Relaxed crystal structures

NaAlSe2 (Fdd2), relaxed in r2SCAN+rVV10:
{"group": "Fdd2", "cell": {"a": 9.854, "b": 8.912, "c": 9.086}, "sites": [["Na", "8a", 0, 0, 0.037], ["Al", "8a", 0, 0, 0.4876], ["Se", "16b", 0.2826, 0.9761, 0.102]]}

KAlS2 (I-42d), relaxed in r2SCAN:
{"group": "I-42d", "cell": {"a": 6.849, "c": 8.543}, "sites": [["K", "4a", 0, 0, 0], ["Al", "4b", 0, 0, 0.5], ["S", "8d", 0.3511, 0.25, 0.125]]}

KNaAl2S4 (I-4), relaxed in r2SCAN+rVV10:
{"group": "I-4", "cell": {"a": 6.604, "c": 8.522}, "sites": [["K", "2a", 0, 0, 0], ["Na", "2c", 0, 0.5, 0.25], ["Al", "2b", 0, 0, 0.5], ["Al", "2d", 0, 0.5, 0.75], ["S", "8g", 0.167, 0.2377, 0.6373]]}

Na2AlBS4 (I-4), relaxed in r2SCAN+rVV10:
{"group": "I-4", "cell": {"a": 6.136, "c": 8.163}, "sites": [["Na", "2a", 0, 0, 0], ["Na", "2c", 0, 0.5, 0.25], ["B", "2b", 0, 0, 0.5], ["Al", "2d", 0, 0.5, 0.75], ["S", "8g", 0.1622, 0.218, 0.6225]]}

Na2AlBS4 (C2), relaxed in r2SCAN+rVV10:
{"group": "I2", "cell": {"a": 6.135, "b": 8.167, "c": 6.135, "beta": 90.74}, "sites": [["Na", "2a", 0, 0.95, 0], ["Na", "2b", 0.5, 0.2008, 0], ["B", "2a", 0, 0.4586, 0], ["Al", "2b", 0.5, 0.7078, 0], ["S", "4c", 0.2189, 0.5819, 0.1623], ["S", "4c", 0.8378, 0.337, 0.2171]]}

Na4Al3BS8 (P-4), relaxed in r2SCAN+rVV10:
{"group": "P-4", "cell": {"a": 6.165, "c": 8.76}, "sites": [["Na", "1a", 0, 0, 0], ["Na", "1d", 0.5, 0.5, 0.5], ["Na", "2g", 0, 0.5, 0.2739], ["B", "1b", 0, 0, 0.5], ["Al", "1c", 0.5, 0.5, 0], ["Al", "2g", 0, 0.5, 0.7329], ["S", "4h", 0.1658, 0.2239, 0.6084], ["S", "4h", 0.6827, 0.7441, 0.1383]]}

Na4Al3BS8 (C2), relaxed in r2SCAN+rVV10:
{"group": "C2", "cell": {"a": 8.767, "b": 8.619, "c": 8.69, "beta": 89.99}, "sites": [["Na", "2a", 0, 0.1055, 0], ["Na", "2b", 0, 0.5, 0.5], ["Na", "4c", 0.2596, 0.2981, 0.2318], ["B", "2a", 0, 0.5228, 0], ["Al", "2b", 0, 0.0574, 0.5], ["Al", "4c", 0.2333, 0.7912, 0.2381], ["S", "4c", 0.188, 0.6365, 0.0336], ["S", "4c", 0.0348, 0.3994, 0.8143], ["S", "4c", 0.7226, 0.6874, 0.528], ["S", "4c", 0.5289, 0.4408, 0.271]]}

Na2AlBS4 (I-4), relaxed in r2SCAN:
{"group": "I-4", "cell": {"a": 6.133, "c": 8.297}, "sites": [["Na", "2a", 0, 0, 0], ["Na", "2c", 0, 0.5, 0.25], ["B", "2b", 0, 0, 0.5], ["Al", "2d", 0, 0.5, 0.75], ["S", "8g", 0.1611, 0.2185, 0.6217]]}

Na2AlBS4 (C2/c), relaxed in r2SCAN+rVV10:
{"group": "C2/c", "cell": {"a": 9.762, "b": 9.55, "c": 13.066, "beta": 96.75}, "sites": [["Na", "8f", 0.4762, 0.1599, 0.1151], ["Na", "8f", 0.2652, 0.4065, 0.3847], ["Al", "8f", 0.1467, 0.05, 0.3363], ["B", "8f", 0.0904, 0.3014, 0.1537], ["S", "4e", 0, 0.8998, 0.25], ["S", "4e", 0, 0.4123, 0.25], ["S", "8f", 0.1754, 0.4403, 0.0696], ["S", "8f", 0.2335, 0.1805, 0.217], ["S", "8f", 0.0465, 0.1971, 0.4403]]}

Na2AlBS4 (P2/c), relaxed in r2SCAN+rVV10:
{"group": "P2/c", "cell": {"a": 9.7, "b": 9.7, "c": 13.176, "beta": 100.89}, "sites": [["Na", "4g", 0.4576, 0.2083, 0.1139], ["Na", "4g", 0.9448, 0.6915, 0.1159], ["Na", "4g", 0.3053, 0.4515, 0.3866], ["Na", "4g", 0.77, 0.9284, 0.3793], ["Al", "4g", 0.155, 0.0552, 0.3496], ["Al", "4g", 0.11, 0.3208, 0.1563], ["B", "4g", 0.6351, 0.5782, 0.3345], ["B", "4g", 0.5899, 0.8019, 0.1655], ["S", "2e", 0, 0.9207, 0.25], ["S", "2e", 0, 0.4589, 0.25], ["S", "2f", 0.5, 0.4593, 0.25], ["S", "2f", 0.5, 0.9235, 0.25], ["S", "4g", 0.2704, 0.1918, 0.2581], ["S", "4g", 0.0393, 0.1827, 0.451], ["S", "4g", 0.2317, 0.4624, 0.0702], ["S", "4g", 0.3177, 0.9069, 0.4322], ["S", "4g", 0.7317, 0.6889, 0.249], ["S", "4g", 0.5486, 0.6923, 0.4253]]}

NaAlS2 (Cc), relaxed in r2SCAN+rVV10:
{"group": "Cc", "cell": {"a": 10.156, "b": 10.151, "c": 13.319, "beta": 101.01}, "sites": [["Na", "4a", 0.483, 0.1735, 0.1226], ["Na", "4a", 0.5502, 0.202, 0.3804], ["Na", "4a", 0.2966, 0.4472, 0.378], ["Na", "4a", 0.734, 0.4286, 0.1245], ["Al", "4a", 0.1501, 0.0622, 0.349], ["Al", "4a", 0.8532, 0.0659, 0.1482], ["Al", "4a", 0.1013, 0.3132, 0.1538], ["Al", "4a", 0.9046, 0.3089, 0.3541], ["S", "4a", 0.0039, 0.9326, 0.2435], ["S", "4a", 0.0081, 0.4427, 0.2594], ["S", "4a", 0.1904, 0.4481, 0.0501], ["S", "4a", 0.7908, 0.4262, 0.4524], ["S", "4a", 0.2589, 0.1875, 0.2513], ["S", "4a", 0.7492, 0.1876, 0.251], ["S", "4a", 0.0442, 0.1736, 0.4561], ["S", "4a", 0.9415, 0.2021, 0.0465]]}
